Relaxed crystal structures

Sr3LaCd4 (Im-3m), relaxed in r2SCAN:
{"group": "Im-3m", "cell": {"a": 8.001}, "sites": [["La", "2a", 0, 0, 0], ["Sr", "6b", 0, 0.5, 0.5], ["Cd", "8c", 0.25, 0.25, 0.25]]}

SrCaCd (P4/mbm), relaxed in r2SCAN:
{"group": "P4/mbm", "cell": {"a": 8.011, "c": 7.041}, "sites": [["Sr", "4g", 0.1799, 0.6799, 0], ["Ca", "4h", 0.3311, 0.8311, 0.5], ["Cd", "4e", 0, 0, 0.2804]]}

SrCaCd (P42/mcm), relaxed in r2SCAN:
{"group": "P4_2/mcm", "cell": {"a": 8.069, "c": 6.945}, "sites": [["Sr", "4i", 0.1777, 0.1777, 0], ["Ca", "4j", 0.3316, 0.3316, 0.5], ["Cd", "4e", 0, 0.5, 0.25]]}

SrLaCd (P4/mbm), relaxed in r2SCAN:
{"group": "P4/mbm", "cell": {"a": 7.85, "c": 7.383}, "sites": [["Sr", "4g", 0.1819, 0.6819, 0], ["La", "4h", 0.3284, 0.8284, 0.5], ["Cd", "4e", 0, 0, 0.2697]]}

Sr4Ca2Cd3 (I4/mcm), relaxed in r2SCAN:
{"group": "I4/mcm", "cell": {"a": 8.08, "c": 21.481}, "sites": [["Ca", "8h", 0.3318, 0.8318, 0], ["Sr", "16l", 0.1786, 0.6786, 0.1625], ["Cd", "8f", 0, 0, 0.0714], ["Cd", "4a", 0, 0, 0.25]]}

Sr2CaCd (P4/mmm), relaxed in r2SCAN:
{"group": "P4/mmm", "cell": {"a": 4.065, "c": 9.989}, "sites": [["Cd", "1a", 0, 0, 0], ["Sr", "2h", 0.5, 0.5, 0.1967], ["Ca", "1b", 0, 0, 0.5]]}

Sr3Ca3Cd2 (P4/mmm), relaxed in r2SCAN:
{"group": "P4/mmm", "cell": {"a": 8.015, "c": 9.903}, "sites": [["Cd", "4j", 0.2385, 0.2385, 0], ["Ca", "2g", 0, 0, 0.1946], ["Sr", "2h", 0.5, 0.5, 0.1929], ["Sr", "4i", 0, 0.5, 0.199], ["Ca", "4k", 0.2465, 0.2465, 0.5]]}

Sr7Ca5Cd4 (P4mm), relaxed in r2SCAN:
{"group": "P4mm", "cell": {"a": 8.071, "c": 9.963}, "sites": [["Cd", "4d", 0.2439, 0.2439, 0.002], ["Ca", "1a", 0, 0, 0.1913], ["Sr", "1a", 0, 0, 0.7991], ["Sr", "1b", 0.5, 0.5, 0.1927], ["Sr", "1b", 0.5, 0.5, 0.8033], ["Sr", "2c", 0.5, 0, 0.1957], ["Sr", "2c", 0.5, 0, 0.7997], ["Ca", "4d", 0.2481, 0.2481, 0.4932]]}

Sr3Ca3Cd2 (P4/mmm), relaxed in r2SCAN:
{"group": "P4/mmm", "cell": {"a": 7.944, "c": 10.094}, "sites": [["Cd", "4j", 0.2611, 0.2611, 0], ["Sr", "2g", 0, 0, 0.1863], ["Ca", "2h", 0.5, 0.5, 0.1888], ["Ca", "4i", 0, 0.5, 0.1814], ["Sr", "4k", 0.2528, 0.2528, 0.5]]}

Sr2CaCd (P4mm), relaxed in r2SCAN:
{"group": "P4mm", "cell": {"a": 8.044, "c": 10.219}, "sites": [["Cd", "4d", 0.2387, 0.2387, 0.005], ["Ca", "1a", 0, 0, 0.1836], ["Ca", "1a", 0, 0, 0.8116], ["Sr", "1b", 0.5, 0.5, 0.1808], ["Sr", "1b", 0.5, 0.5, 0.812], ["Ca", "2c", 0.5, 0, 0.1799], ["Sr", "2c", 0.5, 0, 0.8102], ["Sr", "4d", 0.2473, 0.2473, 0.4878]]}

Sr2CaCd (P-4m2), relaxed in r2SCAN:
{"group": "P-4m2", "cell": {"a": 8.039, "c": 10.238}, "sites": [["Cd", "4h", 0.2383, 0.2383, 0], ["Ca", "2e", 0, 0, 0.1863], ["Sr", "2f", 0.5, 0.5, 0.1842], ["Ca", "2g", 0, 0.5, 0.1817], ["Sr", "2g", 0, 0.5, 0.8122], ["Sr", "4i", 0.2473, 0.2473, 0.5]]}
